Relaxed point defects in Sr2Al2O5 (Ima2)

Each is one defect in a periodic cell, named by the atoms that it adds and removes. Nearby atoms may have rearranged, and its site needn't be the most stable one. Unless it was free, the lattice is the bulk crystal's, which may come from another functional.

Ge in place of one Al atom (Al19GeO50Sr20, charge +1), loosely relaxed in r2SCAN:
90
Lattice="-7.4335 2.7735 8.1345 7.4335 2.7735 8.1345 -7.4335 8.3206 -2.7115" pbc="T T T"
O -2.079 3.031 -0.065
O -5.367 8.599 -0.075
Sr -5.752 5.447 0.009
Ge -7.434 8.32 -0.013
O -7.315 6.97 1.33
O -7.549 9.661 1.327
O -0.117 1.37 1.37
O -3.743 7.345 1.776
O -5.352 5.281 2.643
O -2.106 5.286 2.632
Sr -1.679 2.869 2.721
Sr -1.675 8.376 2.708
Al -3.728 5.944 2.835
Sr -9.117 8.251 2.757
Sr -5.748 8.396 2.757
O -7.539 9.722 4.049
O 0.104 4.161 4.064
O -7.326 6.923 4.052
O -0.106 6.912 4.052
O -3.72 6.534 4.482
O -11.138 10.107 4.487
O 2.078 2.515 5.348
O -5.327 8.602 5.349
Al 0.002 2.81 5.445
O -5.324 3.04 5.356
O -2.079 3.037 5.352
Sr -5.761 5.479 5.428
Sr -1.671 5.488 5.432
Sr 1.675 5.611 5.429
O -9.54 8.042 5.358
Al -7.431 8.325 5.422
Al -0.001 8.287 5.383
O -2.079 8.574 5.367
Sr -5.766 11.037 5.443
Sr -1.686 11.015 5.395
Al -3.703 2.375 5.55
Al 3.708 3.165 5.55
Al -3.712 7.925 5.55
Al -11.159 8.713 5.551
O -7.537 4.143 6.785
O 0.107 4.163 6.783
O -7.321 6.95 6.766
O -0.101 6.959 6.775
O -7.538 9.698 6.774
O 0.119 9.726 6.798
O 3.712 3.755 7.198
O -3.727 7.331 7.196
O -11.17 9.304 7.2
Sr -5.748 2.84 8.101
Sr -1.666 2.836 8.15
O -5.349 5.278 8.08
O -2.1 5.28 8.064
Al -0.002 5.543 8.131
Al -7.432 5.57 8.099
O 2.106 5.81 8.074
Sr -9.107 8.256 8.134
Sr -1.686 8.347 8.142
Sr -5.762 8.387 8.145
O -5.316 10.82 8.064
O -2.073 10.809 8.062
Al -7.436 11.092 8.125
O -9.556 11.366 8.064
Al 3.729 5.149 8.263
Al -3.723 5.94 8.264
Al -11.168 10.694 8.263
Al -3.703 11.489 8.264
O 0.102 4.171 9.493
O -7.329 6.908 9.485
O -0.106 6.933 9.488
O -7.539 9.715 9.479
O -7.329 12.461 9.489
O 3.735 4.559 9.913
O -3.706 6.531 9.911
O -3.697 12.071 9.91
Al -7.43 8.323 10.83
O -5.329 8.584 10.776
O -2.079 8.586 10.774
Sr -5.758 11.029 10.843
Sr -5.749 5.518 10.858
Sr -1.667 5.477 10.859
Sr 1.668 5.603 10.856
Al 0.001 8.29 10.865
Al -3.705 7.927 10.974
O -0.108 6.934 12.21
O -7.331 12.484 12.209
O -3.71 7.333 12.62
O -2.107 5.265 13.497
Al -0.002 5.537 13.543
O -5.353 10.834 13.49
Sr -1.67 8.38 13.572

Ge in place of one Al atom (Al19GeO50Sr20, atomic moments summing to 0.7 μB), loosely relaxed in r2SCAN:
90
Lattice="-7.4335 2.7735 8.1345 7.4335 2.7735 8.1345 -7.4335 8.3206 -2.7115" pbc="T T T"
O -2.285 3.185 -0.111
Ge -7.619 8.275 0.026
Sr -5.784 5.443 0.074
O -0.168 1.436 1.315
O -7.449 6.881 1.42
O -3.829 7.486 1.67
O -5.178 5.195 2.549
Sr -1.694 2.962 2.643
O -2.031 5.422 2.553
Al -3.673 6.031 2.707
Sr -1.61 8.338 2.712
Sr -9.168 8.287 2.842
Sr -5.832 8.358 2.791
O -0.247 1.407 4.097
O 0.067 4.185 4.066
O -7.37 6.899 4.088
O -0.093 6.928 4.104
O -7.592 9.709 4.083
O -3.7 6.627 4.338
O -11.151 10.026 4.448
O -5.309 8.59 5.342
Sr -1.664 11.022 5.344
O 2.034 2.463 5.36
Al -0.095 2.811 5.437
O -5.328 3.075 5.379
O -2.133 3.094 5.361
Sr -5.734 5.515 5.361
Sr -1.706 5.525 5.445
O -9.527 8.055 5.431
Al -0.022 8.288 5.425
O -2.078 8.587 5.393
Sr -5.798 11.009 5.415
Al -3.724 2.387 5.549
Sr 1.645 5.571 5.466
Al -3.699 7.915 5.504
Al -7.454 8.299 5.452
Al 3.664 3.099 5.556
Al -11.158 8.701 5.603
O -7.525 4.141 6.772
O 0.055 4.126 6.781
O -7.307 6.922 6.773
O -0.137 6.927 6.806
O -7.448 9.636 6.768
O 0.075 9.646 6.785
O -3.702 7.119 7.055
O 3.681 3.76 7.185
O -11.201 9.384 7.212
O -5.404 5.303 8.02
O -2.076 5.24 8.112
Al -7.269 5.558 8.086
O 1.986 5.761 8.101
Sr -9.04 8.289 8.143
Sr -5.683 8.32 8.148
Sr -1.754 8.251 8.148
O -5.289 10.781 8.051
O -2.099 10.777 8.057
Sr -5.698 2.848 8.241
Sr -1.686 2.811 8.221
Al -0.04 5.504 8.151
Al -10.89 10.819 8.176
Al -7.327 11.035 8.162
O -9.182 11.104 8.203
Al 3.63 5.157 8.259
Al -3.736 5.823 8.29
Al -3.715 11.51 8.257
O 0.119 4.139 9.505
O -7.279 6.908 9.476
O -0.206 6.904 9.54
O -7.363 9.686 9.526
O -7.241 12.478 9.531
O -3.726 6.728 9.772
O 3.724 4.561 9.904
O -3.707 12.094 9.895
O -4.12 3.875 10.111
Sr 1.636 5.633 10.833
Al -7.352 8.348 10.847
Sr -1.772 5.324 10.873
Sr -5.748 5.476 10.884
Al -0.253 8.275 10.892
O -5.348 8.592 10.893
O -2.137 8.632 10.88
Sr -5.725 11.035 10.928
Al -3.737 7.929 11.012
O -0.153 6.928 12.212
O -7.288 12.494 12.231
O -3.731 7.247 12.61
O -2.182 5.163 13.513
Al 0.115 5.541 13.558
O -5.32 10.772 13.56
Sr -1.71 8.354 13.664
